Relaxed structures from a DFT study of SiBr2Cl2 adsorbed on Mo/Si-terminated tetragonal MoSi2(110)

They can include metastable forms and reference structures, such as a clean host or a free molecule. Learned potentials proposed many of the starting structures, and made any amorphous part.

A slab (Br2Cl2Mo28Si57), relaxed in rev-vdW-DF2 with the first 42 atoms held:
89
Lattice="12.0174 0 0 -6.0044 10.4182 0 0 0 25" pbc="T T F"
Si 10.746 0.245 6
Mo 8.155 0.744 6
Si 5.564 1.243 6
Si 3.021 1.733 6
Mo 0.43 2.232 6
Si 9.857 2.732 6
Si 7.314 3.222 6
Mo 4.723 3.721 6
Si 2.132 4.22 6
Si -0.411 4.71 6
Mo -3.002 5.209 6
Si 6.424 5.708 6
Si 3.881 6.198 6
Mo 1.29 6.697 6
Si -1.301 7.197 6
Si -3.844 7.686 6
Mo 5.583 8.186 6
Si 2.992 8.685 6
Si 0.449 9.175 6
Mo -2.142 9.674 6
Si -4.733 10.173 6
Mo 0 0 8.274
Si 9.426 0.499 8.274
Si 6.884 0.989 8.274
Mo 4.293 1.488 8.274
Si 1.702 1.988 8.274
Si -0.841 2.477 8.274
Mo 8.585 2.977 8.274
Si 5.994 3.476 8.274
Si 3.451 3.966 8.274
Mo 0.86 4.465 8.274
Si -1.731 4.964 8.274
Si 7.744 5.454 8.274
Mo 5.153 5.953 8.274
Si 2.562 6.452 8.274
Si 0.019 6.942 8.274
Mo -2.572 7.441 8.274
Si 6.854 7.941 8.274
Si 4.312 8.431 8.274
Mo 1.721 8.93 8.274
Si -0.871 9.429 8.274
Si -3.413 9.919 8.274
Mo 8.149 0.738 10.521
Mo 0.429 2.242 10.522
Mo 4.727 3.732 10.521
Mo -3.004 5.213 10.513
Mo 5.584 8.17 10.522
Mo -2.147 9.673 10.51
Si 10.745 0.245 10.554
Si 5.563 1.242 10.566
Si 3.018 1.733 10.56
Si 9.858 2.733 10.566
Si 7.312 3.223 10.562
Si 2.124 4.226 10.576
Si -0.42 4.71 10.574
Si 6.431 5.706 10.571
Si 3.882 6.198 10.604
Mo 1.288 6.698 10.551
Si -1.303 7.197 10.563
Si -3.844 7.686 10.57
Si 2.985 8.681 10.577
Si 0.441 9.178 10.572
Si -4.734 10.172 10.559
Mo 4.287 1.494 12.713
Mo 8.58 2.975 12.711
Mo -2.565 7.448 12.723
Mo 6.008 10.41 12.703
Si 9.417 0.533 12.81
Si 6.905 1.014 12.821
Si 1.676 1.949 12.811
Si -0.825 2.449 12.82
Si 5.975 3.449 12.816
Si 3.468 3.95 12.772
Mo 0.852 4.437 12.776
Si -1.772 4.963 12.821
Si 7.775 5.457 12.828
Mo 5.168 5.949 12.785
Si 0.034 6.94 12.805
Si 6.846 7.962 12.819
Si 4.336 8.446 12.775
Mo 1.722 8.958 12.772
Si -0.901 9.441 12.809
Si -3.392 9.915 12.822
Si 2.547 6.451 13.009
Cl 4.986 5.984 15.347
Br 1.105 4.438 15.434
Br 1.943 8.852 15.428
Si 2.716 6.416 15.501
Cl 2.742 6.415 17.603

A slab (Br2Cl2Mo28Si57), relaxed in rev-vdW-DF2 with the first 42 atoms held:
89
Lattice="12.0174 0 0 -6.0044 10.4182 0 0 0 25" pbc="T T F"
Si 10.746 0.245 6
Mo 8.155 0.744 6
Si 5.564 1.243 6
Si 3.021 1.733 6
Mo 0.43 2.232 6
Si 9.857 2.732 6
Si 7.314 3.222 6
Mo 4.723 3.721 6
Si 2.132 4.22 6
Si -0.411 4.71 6
Mo -3.002 5.209 6
Si 6.424 5.708 6
Si 3.881 6.198 6
Mo 1.29 6.697 6
Si -1.301 7.197 6
Si -3.844 7.686 6
Mo 5.583 8.186 6
Si 2.992 8.685 6
Si 0.449 9.175 6
Mo -2.142 9.674 6
Si -4.733 10.173 6
Mo 0 0 8.274
Si 9.426 0.499 8.274
Si 6.884 0.989 8.274
Mo 4.293 1.488 8.274
Si 1.702 1.988 8.274
Si -0.841 2.477 8.274
Mo 8.585 2.977 8.274
Si 5.994 3.476 8.274
Si 3.451 3.966 8.274
Mo 0.86 4.465 8.274
Si -1.731 4.964 8.274
Si 7.744 5.454 8.274
Mo 5.153 5.953 8.274
Si 2.562 6.452 8.274
Si 0.019 6.942 8.274
Mo -2.572 7.441 8.274
Si 6.854 7.941 8.274
Si 4.312 8.431 8.274
Mo 1.721 8.93 8.274
Si -0.871 9.429 8.274
Si -3.413 9.919 8.274
Mo 8.156 0.734 10.524
Mo 0.435 2.238 10.521
Mo 4.729 3.722 10.51
Mo -3.002 5.225 10.524
Mo 5.585 8.182 10.514
Mo -2.146 9.664 10.519
Si 10.744 0.243 10.567
Si 5.567 1.245 10.56
Si 3.022 1.735 10.565
Si 9.858 2.731 10.555
Si 7.315 3.223 10.56
Si 2.14 4.216 10.571
Si -0.405 4.712 10.576
Si 6.426 5.708 10.57
Si 3.884 6.197 10.562
Mo 1.292 6.697 10.551
Si -1.302 7.197 10.6
Si -3.851 7.689 10.571
Si 3 8.685 10.576
Si 0.459 9.169 10.574
Si -4.732 10.172 10.561
Mo 0.005 0 12.711
Mo 4.298 1.483 12.712
Mo 8.591 2.985 12.704
Mo 5.147 5.948 12.722
Si 9.407 0.525 12.825
Si 6.909 1.027 12.814
Si 1.681 1.959 12.82
Si -0.831 2.442 12.812
Si 5.974 3.481 12.823
Si 3.483 3.954 12.809
Mo 0.862 4.433 12.771
Si -1.754 4.949 12.781
Si 7.757 5.435 12.823
Si 2.553 6.451 12.799
Mo -2.583 7.448 12.785
Si 6.823 7.938 12.829
Si 4.352 8.431 12.824
Mo 1.723 8.956 12.783
Si -0.889 9.45 12.762
Si -3.395 9.946 12.815
Si 0.03 6.932 12.984
Cl -2.357 7.468 15.342
Cl 1.404 8.901 15.305
Br 0.678 4.567 15.42
Si -0.066 7.048 15.463
Br -0.033 7.106 17.738
